Relaxed surfaces of PdPt3Pb4 (P-62m)

Miller indices refer to the conventional cell with roughly a = 11.5 Å, c = 4.6 Å. A slab's termination, or an adsorbate's site, needn't be the most stable one. Unless it was free, the lattice is the bulk crystal's, which may come from another functional.

A (0001) slab (36 Pb, 9 Pd and 27 Pt atoms), relaxed in r2SCAN with the first 24 atoms held:
72
Lattice="11.6158 0 0 -5.8079 10.0595 0 0 0 26.263" pbc="T T F"
Pb 0 0 11.947
Pd 2.965 0 11.947
Pb 5.698 0 11.947
Pt 8.805 0 11.947
Pt 7.137 2.31 11.947
Pt 1.405 2.434 11.947
Pd -1.482 2.567 11.947
Pt 4.24 2.724 11.947
Pb -2.849 4.935 11.947
Pt 0.239 5.034 11.947
Pt 6.046 5.026 11.947
Pb 2.959 5.125 11.947
Pt -1.568 7.336 11.947
Pd 4.326 7.492 11.947
Pt -4.403 7.626 11.947
Pt 1.329 7.749 11.947
Pb 2.901 1.672 14.316
Pb 8.717 1.676 14.316
Pb -0.002 3.348 14.316
Pb 5.808 3.353 14.316
Pb 0 6.706 14.316
Pb 5.806 6.711 14.316
Pb -2.907 8.387 14.316
Pb 2.909 8.384 14.316
Pb 5.818 0 6.739
Pb -2.909 5.038 6.739
Pb 2.899 5.021 6.739
Pb 0 0 6.858
Pd 2.955 0 7.326
Pd -1.477 2.559 7.326
Pd 4.331 7.501 7.326
Pt 8.71 0 7.404
Pt 1.453 2.517 7.404
Pt 7.209 2.476 7.383
Pt 4.347 2.579 7.383
Pt 5.867 5.005 7.383
Pt 0.06 5.054 7.383
Pt -4.355 7.543 7.404
Pt -1.461 7.481 7.383
Pt 1.401 7.584 7.383
Pb 2.911 1.653 9.583
Pb 8.729 1.695 9.583
Pb -0.024 3.348 9.583
Pb 5.808 3.353 9.616
Pb 0 6.706 9.616
Pb 5.784 6.712 9.583
Pb -2.897 8.407 9.583
Pb 2.921 8.365 9.583
Pb 5.783 0 16.2
Pb -2.891 5.008 16.2
Pb 2.917 5.052 16.2
Pb 0 0 16.333
Pd 2.852 0 16.738
Pt 8.631 0 16.688
Pd -1.426 2.47 16.738
Pt 1.493 2.585 16.688
Pt -4.315 7.474 16.688
Pd 4.382 7.59 16.738
Pt 4.394 2.47 16.787
Pt 7.28 2.571 16.787
Pt -0.058 5.041 16.787
Pt 5.75 5.019 16.787
Pt 1.472 7.489 16.787
Pt -1.413 7.59 16.787
Pb 2.875 1.677 19.003
Pb 8.726 1.651 19.003
Pb 0.015 3.328 19.003
Pb 5.823 6.731 19.003
Pb -2.933 8.382 19.003
Pb 2.918 8.408 19.003
Pb 5.808 3.353 19.062
Pb 0 6.706 19.062

A (0001) slab (24 Pb, 6 Pd and 18 Pt atoms), relaxed in RPBE with the first 24 atoms held:
48
Lattice="11.7036 0 0 -5.8518 10.1356 0 0 0 21.9071" pbc="T T F"
Pb 5.853 0 5.443
Pb -2.927 5.069 5.443
Pb 2.925 5.067 5.443
Pb 0 0 5.579
Pd 2.943 0 6.138
Pd -1.472 2.549 6.138
Pd 4.38 7.587 6.138
Pt 8.741 0 6.195
Pt 7.283 2.513 6.178
Pt 1.481 2.566 6.195
Pt 4.387 2.572 6.178
Pt 0.034 5.085 6.178
Pt 5.886 5.05 6.178
Pt -4.37 7.57 6.195
Pt -1.465 7.564 6.178
Pt 1.431 7.622 6.178
Pb 2.92 1.679 8.456
Pb 8.79 1.689 8.456
Pb -0.005 3.368 8.456
Pb 5.852 3.379 8.456
Pb 0 6.757 8.456
Pb 5.846 6.768 8.456
Pb 2.938 8.447 8.456
Pb -2.932 8.456 8.456
Pb 5.837 0 10.712
Pb -2.919 5.055 10.712
Pb 2.933 5.081 10.712
Pb 0 0 10.895
Pd 2.926 0 10.942
Pd -1.463 2.534 10.942
Pd 4.389 7.602 10.942
Pt 8.771 0 10.964
Pt 1.467 2.54 10.964
Pt 4.383 2.549 10.991
Pt 7.304 2.522 10.991
Pt 0.016 5.071 10.991
Pt 5.868 5.065 10.991
Pt -4.385 7.596 10.964
Pt -1.468 7.587 10.991
Pt 1.453 7.614 10.991
Pb 2.917 1.681 13.355
Pb 8.789 1.686 13.355
Pb -0.003 3.367 13.355
Pb 5.852 3.379 13.376
Pb 0 6.757 13.376
Pb 5.849 6.769 13.355
Pb 2.937 8.449 13.355
Pb -2.934 8.455 13.355

A (0001) slab with H added as an adsorbate (1 H, 24 Pb, 6 Pd and 18 Pt atoms), relaxed in RPBE with the first 24 atoms held:
49
Lattice="11.7036 0 0 -5.8518 10.1356 0 0 0 21.9071" pbc="T T F"
Pb 2.919 1.691 6.039
Pb 8.78 1.682 6.039
Pb 0.005 3.373 6.039
Pb 5.852 3.379 6.043
Pb 0 6.757 6.043
Pb 5.857 6.762 6.039
Pb -2.933 8.444 6.039
Pb 2.928 8.454 6.039
Pb 0 0 8.456
Pd 2.921 0 8.456
Pb 5.774 0 8.456
Pt 8.775 0 8.456
Pt 7.253 2.43 8.456
Pd -1.46 2.529 8.456
Pt 1.464 2.536 8.456
Pt 4.33 2.64 8.456
Pb -2.887 5 8.456
Pt 0.121 5.069 8.456
Pb 2.965 5.135 8.456
Pt 5.973 5.066 8.456
Pt -1.522 7.496 8.456
Pt -4.388 7.599 8.456
Pd 4.392 7.606 8.456
Pt 1.401 7.706 8.456
Pb 8.79 1.707 10.934
Pb 0.003 3.396 10.936
Pb 5.836 3.395 10.9
Pb -0.023 6.789 10.914
Pb 2.939 8.436 10.938
Pb 2.924 1.643 10.95
Pb 5.86 6.789 10.953
Pb -2.929 8.446 10.981
Pt 8.736 0.008 13.185
Pt 7.278 2.547 13.193
Pd -1.462 2.567 13.243
Pt 1.491 2.589 13.191
Pt 4.394 2.576 13.202
Pt 0.032 5.115 13.207
Pt 5.869 5.057 13.207
Pt 1.43 7.629 13.209
Pt 7.306 7.546 13.329
Pd 4.385 7.604 13.265
Pd 2.932 0.043 13.357
Pt -1.405 7.579 13.352
Pb 11.653 0.046 13.836
Pb 2.929 5.079 13.948
Pb 5.904 0.054 13.999
Pb 8.775 5.017 13.987
H -2.909 8.335 14.021

A (0001) slab with H added as an adsorbate (1 H, 24 Pb, 6 Pd and 18 Pt atoms), relaxed in RPBE with the first 24 atoms held:
49
Lattice="11.7036 0 0 -5.8518 10.1356 0 0 0 21.9071" pbc="T T F"
Pb 2.919 1.691 6.039
Pb 8.78 1.682 6.039
Pb 0.005 3.373 6.039
Pb 5.852 3.379 6.043
Pb 0 6.757 6.043
Pb 5.857 6.762 6.039
Pb -2.933 8.444 6.039
Pb 2.928 8.454 6.039
Pb 0 0 8.456
Pd 2.921 0 8.456
Pb 5.774 0 8.456
Pt 8.775 0 8.456
Pt 7.253 2.43 8.456
Pd -1.46 2.529 8.456
Pt 1.464 2.536 8.456
Pt 4.33 2.64 8.456
Pb -2.887 5 8.456
Pt 0.121 5.069 8.456
Pb 2.965 5.135 8.456
Pt 5.973 5.066 8.456
Pt -1.522 7.496 8.456
Pt -4.388 7.599 8.456
Pd 4.392 7.606 8.456
Pt 1.401 7.706 8.456
Pb 2.92 1.658 10.936
Pb 8.808 1.7 10.936
Pb -0.002 3.4 10.941
Pb 5.852 3.379 10.897
Pb 5.827 6.778 10.936
Pb -2.907 8.437 10.941
Pb 2.908 8.434 10.941
Pb 0 6.757 10.962
Pt 8.744 0.008 13.191
Pt 7.289 2.524 13.192
Pt 1.487 2.559 13.191
Pt 4.393 2.561 13.192
Pt 5.873 5.051 13.192
Pt 7.324 7.568 13.191
Pd -1.457 2.554 13.259
Pt 0.075 5.036 13.32
Pt -1.528 7.552 13.32
Pd 4.369 7.597 13.259
Pt 1.453 7.683 13.32
Pd -2.912 10.121 13.259
Pb 0 0 13.804
Pb 5.848 0.069 13.989
Pb 2.988 5.036 13.989
Pb 8.72 5.03 13.989
H 0 6.757 14.024

A (0001) slab with H added as an adsorbate (1 H, 24 Pb, 6 Pd and 18 Pt atoms), relaxed in RPBE with the first 24 atoms held:
49
Lattice="11.7036 0 0 -5.8518 10.1356 0 0 0 21.9071" pbc="T T F"
Pb 2.919 1.691 6.039
Pb 8.78 1.682 6.039
Pb 0.005 3.373 6.039
Pb 5.852 3.379 6.043
Pb 0 6.757 6.043
Pb 5.857 6.762 6.039
Pb -2.933 8.444 6.039
Pb 2.928 8.454 6.039
Pb 0 0 8.456
Pd 2.921 0 8.456
Pb 5.774 0 8.456
Pt 8.775 0 8.456
Pt 7.253 2.43 8.456
Pd -1.46 2.529 8.456
Pt 1.464 2.536 8.456
Pt 4.33 2.64 8.456
Pb -2.887 5 8.456
Pt 0.121 5.069 8.456
Pb 2.965 5.135 8.456
Pt 5.973 5.066 8.456
Pt -1.522 7.496 8.456
Pt -4.388 7.599 8.456
Pd 4.392 7.606 8.456
Pt 1.401 7.706 8.456
Pb 2.938 1.688 10.929
Pb -0.033 3.355 10.943
Pb 5.873 3.394 10.904
Pb 0.021 6.738 10.903
Pb 5.818 6.777 10.943
Pb -2.915 8.443 10.929
Pb 8.776 1.671 10.964
Pb 2.924 8.461 10.966
Pt 7.252 2.526 13.229
Pt 1.507 2.589 13.19
Pt 4.386 2.596 13.204
Pt 0.02 5.078 13.207
Pt 5.872 5.053 13.207
Pt -4.346 7.54 13.191
Pt -1.468 7.533 13.204
Pt 1.398 7.606 13.229
Pd -2.893 10.132 13.238
Pt 8.724 0 13.348
Pd -1.451 2.528 13.281
Pd 4.4 7.605 13.282
Pb -5.787 10.133 13.779
Pb -0.035 10.133 13.919
Pb 8.774 5.047 13.966
Pb 2.922 5.084 13.965
H 8.842 0.017 14.927

A (0001) slab with S added as an adsorbate (24 Pb, 6 Pd, 18 Pt and 1 S atoms), relaxed in RPBE with the first 24 atoms held:
49
Lattice="11.7036 0 0 -5.8518 10.1356 0 0 0 21.9071" pbc="T T F"
Pb 2.919 1.691 6.039
Pb 8.78 1.682 6.039
Pb 0.005 3.373 6.039
Pb 5.852 3.379 6.043
Pb 0 6.757 6.043
Pb 5.857 6.762 6.039
Pb -2.933 8.444 6.039
Pb 2.928 8.454 6.039
Pb 0 0 8.456
Pd 2.921 0 8.456
Pb 5.774 0 8.456
Pt 8.775 0 8.456
Pt 7.253 2.43 8.456
Pd -1.46 2.529 8.456
Pt 1.464 2.536 8.456
Pt 4.33 2.64 8.456
Pb -2.887 5 8.456
Pt 0.121 5.069 8.456
Pb 2.965 5.135 8.456
Pt 5.973 5.066 8.456
Pt -1.522 7.496 8.456
Pt -4.388 7.599 8.456
Pd 4.392 7.606 8.456
Pt 1.401 7.706 8.456
Pb 2.929 1.603 10.901
Pb 8.851 1.735 10.901
Pb 0.043 3.427 10.93
Pb 5.852 3.379 10.875
Pb 5.776 6.798 10.901
Pb -2.905 8.385 10.93
Pb 2.862 8.459 10.93
Pb 0 6.757 11.128
Pt 4.389 2.531 13.143
Pt 7.317 2.535 13.143
Pt 5.849 5.069 13.143
Pt 8.834 0.084 13.152
Pt 1.508 2.443 13.152
Pd -1.43 2.558 13.245
Pd 4.352 7.618 13.245
Pt 7.213 7.608 13.152
Pd -2.922 10.095 13.245
Pt 0.223 4.86 13.447
Pt -1.754 7.512 13.447
Pt 1.531 7.899 13.447
Pb 0 0 13.824
Pb 5.865 0.202 14.091
Pb 3.094 4.955 14.091
Pb 8.596 4.978 14.091
S 0 6.757 14.766

A (0001) slab with S added as an adsorbate (24 Pb, 6 Pd, 18 Pt and 1 S atoms), relaxed in RPBE with the first 24 atoms held:
49
Lattice="11.7036 0 0 -5.8518 10.1356 0 0 0 21.9071" pbc="T T F"
Pb 2.919 1.691 6.039
Pb 8.78 1.682 6.039
Pb 0.005 3.373 6.039
Pb 5.852 3.379 6.043
Pb 0 6.757 6.043
Pb 5.857 6.762 6.039
Pb -2.933 8.444 6.039
Pb 2.928 8.454 6.039
Pb 0 0 8.456
Pd 2.921 0 8.456
Pb 5.774 0 8.456
Pt 8.775 0 8.456
Pt 7.253 2.43 8.456
Pd -1.46 2.529 8.456
Pt 1.464 2.536 8.456
Pt 4.33 2.64 8.456
Pb -2.887 5 8.456
Pt 0.121 5.069 8.456
Pb 2.965 5.135 8.456
Pt 5.973 5.066 8.456
Pt -1.522 7.496 8.456
Pt -4.388 7.599 8.456
Pd 4.392 7.606 8.456
Pt 1.401 7.706 8.456
Pb 2.89 1.628 10.936
Pb 8.799 1.71 10.905
Pb 0.009 3.445 10.916
Pb 5.815 3.382 10.875
Pb -0.038 6.844 10.929
Pb 2.959 8.43 10.922
Pb 5.874 6.79 10.954
Pb -2.934 8.427 11.077
Pt 8.743 0.016 13.15
Pt 7.279 2.544 13.142
Pd -1.459 2.585 13.185
Pt 1.479 2.641 13.174
Pt 4.383 2.577 13.172
Pt 5.815 5.012 13.176
Pt 0.066 5.12 13.197
Pt 1.494 7.62 13.205
Pd 4.365 7.613 13.267
Pd 2.881 0.144 13.401
Pt 7.228 7.424 13.41
Pt -1.278 7.554 13.485
Pb 11.586 0.103 13.915
Pb 2.942 5.088 13.965
Pb 5.976 0.109 14.111
Pb 8.755 4.928 14.062
S -2.942 8.405 14.862

A (0001) slab (24 Pb, 6 Pd and 18 Pt atoms), relaxed in RPBE with the first 24 atoms held:
48
Lattice="11.7036 0 0 -5.8518 10.1356 0 0 0 21.9071" pbc="T T F"
Pb 2.919 1.691 6.039
Pb 8.78 1.682 6.039
Pb 0.005 3.373 6.039
Pb 5.852 3.379 6.043
Pb 0 6.757 6.043
Pb 5.857 6.762 6.039
Pb -2.933 8.444 6.039
Pb 2.928 8.454 6.039
Pb 0 0 8.456
Pd 2.921 0 8.456
Pb 5.774 0 8.456
Pt 8.775 0 8.456
Pt 7.253 2.43 8.456
Pd -1.46 2.529 8.456
Pt 1.464 2.536 8.456
Pt 4.33 2.64 8.456
Pb -2.887 5 8.456
Pt 0.121 5.069 8.456
Pb 2.965 5.135 8.456
Pt 5.973 5.066 8.456
Pt -1.522 7.496 8.456
Pt -4.388 7.599 8.456
Pd 4.392 7.606 8.456
Pt 1.401 7.706 8.456
Pb 2.93 1.671 10.948
Pb 8.791 1.702 10.948
Pb -0.007 3.374 10.949
Pb 5.852 3.379 10.906
Pb 0 6.757 10.904
Pb 5.834 6.763 10.948
Pb 2.934 8.443 10.949
Pb -2.927 8.455 10.949
Pt 8.731 0.003 13.201
Pt 7.285 2.538 13.21
Pt 1.489 2.573 13.201
Pt 4.407 2.558 13.21
Pt 5.863 5.04 13.21
Pt 0.012 5.098 13.211
Pt -1.443 7.576 13.211
Pt 1.431 7.597 13.211
Pt 7.336 7.56 13.201
Pd -1.463 2.542 13.269
Pd 4.382 7.598 13.269
Pd -2.919 10.131 13.269
Pb 0 0 13.802
Pb 5.856 0.002 13.943
Pb 2.926 5.063 13.943
Pb 8.774 5.07 13.943
